Relaxed structures: P-4m2 AlInP2(100) [zincblende (110)] on Pn-3m SiC2N4(110)

3 cells of AlInP2(100) on 1 of SiC2N4(110), with [011] along [001]; the film is strained by −4.2% and −4.7% in the plane and +3.5% along its normal. The learned potential PET-MAD placed the film on the substrate, for up to three pairs of terminations. DFT then relaxed up to 6 Å on each side of the interface, with the rest of the substrate held and the rest of the film rigid, and the same atoms of each slab alone.

The strained slab of P-4m2 AlInP2(100) [zincblende (110)] alone (15 Al, 15 In and 30 P atoms), relaxed in r2SCAN+rVV10:
60
Lattice="6.6394 0 0 0 9.3895 0 0 0 33.6" pbc="T T F"
P 6.224 1.58 7.244
P 1.797 4.71 7.244
P 4.011 7.84 7.244
Al 1.549 2.538 7.971
Al 3.762 5.668 7.971
Al 5.976 8.798 7.971
In 5.209 2.294 9.48
In 0.783 5.424 9.48
In 2.996 8.554 9.48
P 2.82 1.637 9.69
P 5.034 4.767 9.69
P 0.607 7.897 9.69
P 6.304 1.519 11.65
P 1.878 4.649 11.65
P 4.091 7.779 11.65
Al 1.841 2.327 11.722
Al 4.054 5.457 11.722
Al 6.267 8.587 11.722
P 2.798 1.648 13.754
In 5.185 2.305 13.758
P 5.011 4.778 13.754
In 0.758 5.435 13.758
P 0.585 7.908 13.754
In 2.971 8.565 13.758
P 6.328 1.488 15.828
Al 1.857 2.304 15.825
P 1.901 4.618 15.828
Al 4.071 5.434 15.825
P 4.114 7.748 15.828
Al 6.284 8.563 15.825
P 2.798 1.648 17.896
In 5.185 2.305 17.899
P 5.011 4.778 17.896
In 0.758 5.435 17.899
P 0.585 7.908 17.896
In 2.971 8.565 17.899
P 6.328 1.488 19.97
Al 1.857 2.304 19.966
P 1.901 4.618 19.97
Al 4.071 5.434 19.966
P 4.114 7.748 19.97
Al 6.284 8.563 19.966
In 5.165 2.314 22.004
In 0.739 5.444 22.004
In 2.952 8.574 22.004
P 2.774 1.658 22.054
P 4.987 4.788 22.054
P 0.561 7.918 22.054
P 6.317 1.505 24.083
P 1.891 4.635 24.083
P 4.104 7.764 24.083
Al 1.851 2.315 24.168
Al 4.064 5.445 24.168
Al 6.278 8.575 24.168
In 4.848 2.544 25.767
In 0.422 5.673 25.767
In 2.635 8.803 25.767
P 2.605 1.784 26.356
P 4.818 4.913 26.356
P 0.392 8.043 26.356

The interface (15 Al, 16 C, 15 In, 32 N, 30 P and 8 Si atoms), relaxed in r2SCAN+rVV10:
116
Lattice="6.6394 0 0 0 9.3895 0 0 0 51.84" pbc="T T F"
N 1.834 4.974 6.615
C 1.459 5.056 7.732
N 1.134 5.14 8.957
N 4.663 1.501 9.838
C 5.068 2.673 9.954
N 5.552 3.739 10.024
N 5.458 6.465 9.976
Si 6.593 5.148 10.06
C 4.733 7.362 10.191
N 3.877 8.237 10.435
Si 3.689 0.442 10.589
N 2.428 1.003 11.49
N 0.524 5.235 11.651
C 1.696 0.453 12.314
C 1.457 4.982 12.376
N 0.966 0 13.122
N 2.354 4.695 13.122
Si 0 0 14.488
N 5.674 1.366 14.488
C 4.98 2.347 14.488
N 4.286 3.329 14.488
Si 3.32 4.695 14.488
N 4.286 6.061 14.488
C 4.98 7.042 14.488
N 5.674 8.024 14.488
N 0.966 0 15.854
N 2.354 4.695 15.854
C 1.66 0 16.835
C 1.66 4.695 16.835
N 2.354 0 17.817
N 0.966 4.695 17.817
Si 3.32 0 19.183
N 4.286 1.366 19.183
C 4.98 2.347 19.183
N 5.674 3.329 19.183
Si 0 4.695 19.183
N 5.674 6.061 19.183
C 4.98 7.042 19.183
N 4.286 8.024 19.183
N 2.328 0.017 20.541
N 0.981 4.722 20.543
C 1.374 9.239 21.249
C 1.525 4.604 21.609
N 0.44 9.141 22.006
N 5.339 6.985 22.172
C 5.063 5.853 22.517
N 2.052 4.546 22.697
N 4.811 4.7 22.773
Si 5.818 8.443 22.865
N 4.502 0.08 22.986
C 4.074 1.215 23.047
N 3.544 2.292 23.06
Si 3.442 3.942 23.517
N 6.382 8.121 24.48
C 0.911 7.968 24.878
N 1.998 7.938 25.358
In 2.992 4.547 26.007
P 0.472 4.489 26.085
P 4.748 1.384 26.173
P 3.009 7.106 26.469
In 5.122 8.4 26.466
In 0.402 2.118 26.632
P 1.907 0.99 28.294
P 4.119 4.206 28.274
Al 6.349 4.944 28.255
P 6.388 7.287 28.308
Al 4.075 1.882 28.36
Al 1.934 8.042 28.446
P 5.014 1.182 30.418
In 0.777 1.827 30.412
P 0.582 4.312 30.392
In 2.989 4.929 30.389
In 5.254 8.102 30.405
P 2.871 7.411 30.477
P 1.923 1.024 32.492
Al 4.092 1.839 32.488
P 4.136 4.154 32.492
Al 6.305 4.969 32.488
P 6.349 7.284 32.492
Al 1.879 8.099 32.488
P 5.033 1.184 34.559
In 0.779 1.841 34.563
P 0.606 4.314 34.559
In 2.993 4.971 34.563
P 2.819 7.444 34.559
In 5.206 8.101 34.563
P 1.923 1.024 36.633
Al 4.092 1.839 36.63
P 4.136 4.154 36.633
Al 6.305 4.969 36.63
P 6.349 7.284 36.633
Al 1.879 8.099 36.63
P 5.033 1.184 38.701
In 0.779 1.841 38.704
P 0.606 4.314 38.701
In 2.993 4.971 38.704
P 2.819 7.444 38.701
In 5.206 8.101 38.704
Al 4.075 1.863 40.733
Al 6.288 4.993 40.733
Al 1.862 8.123 40.733
P 1.899 1.054 40.81
P 4.112 4.184 40.81
P 6.325 7.314 40.81
P 5.056 1.172 42.765
P 0.629 4.302 42.765
P 2.842 7.431 42.765
In 0.806 1.829 42.98
In 3.019 4.959 42.98
In 5.232 8.089 42.98
Al 3.786 2.072 44.486
Al 5.999 5.202 44.486
Al 1.573 8.332 44.486
P 1.822 1.113 45.215
P 4.036 4.243 45.215
P 6.249 7.373 45.215

The strained slab of P-4m2 AlInP2(100) [zincblende (110)] alone (15 Al, 15 In and 30 P atoms), relaxed in r2SCAN+rVV10:
60
Lattice="6.6394 0 0 0 9.3895 0 0 0 33.6" pbc="T T F"
P 4.829 1.31 7.232
P 0.403 4.44 7.232
P 2.616 7.57 7.232
In 0.446 2.062 7.799
In 2.659 5.192 7.799
In 4.872 8.322 7.799
Al 4.086 1.834 9.42
Al 6.299 4.964 9.42
Al 1.873 8.094 9.42
P 1.903 1.03 9.507
P 4.117 4.16 9.507
P 6.33 7.29 9.507
P 4.995 1.193 11.541
P 0.569 4.323 11.541
P 2.782 7.453 11.541
In 0.751 1.846 11.586
In 2.964 4.976 11.586
In 5.177 8.106 11.586
P 1.912 1.023 13.634
Al 4.081 1.838 13.63
P 4.125 4.152 13.634
Al 6.294 4.968 13.63
P 6.338 7.282 13.634
Al 1.868 8.098 13.63
P 5.022 1.183 15.701
In 0.769 1.84 15.705
P 0.596 4.312 15.701
In 2.982 4.97 15.705
P 2.809 7.442 15.701
In 5.195 8.099 15.705
P 1.912 1.023 17.775
Al 4.081 1.838 17.772
P 4.125 4.152 17.775
Al 6.294 4.968 17.772
P 6.338 7.282 17.775
Al 1.868 8.098 17.772
P 5.022 1.183 19.843
In 0.769 1.84 19.846
P 0.596 4.312 19.843
In 2.982 4.97 19.846
P 2.809 7.442 19.843
In 5.195 8.099 19.846
Al 4.064 1.862 21.875
Al 6.278 4.992 21.875
Al 1.851 8.121 21.875
P 1.888 1.053 21.952
P 4.101 4.183 21.952
P 6.314 7.312 21.952
P 5.045 1.17 23.907
P 0.618 4.3 23.907
P 2.832 7.43 23.907
In 0.795 1.828 24.122
In 3.008 4.958 24.122
In 5.221 8.088 24.122
Al 3.775 2.071 25.628
Al 5.988 5.2 25.628
Al 1.562 8.33 25.628
P 1.812 1.112 26.356
P 4.025 4.242 26.356
P 6.238 7.372 26.356
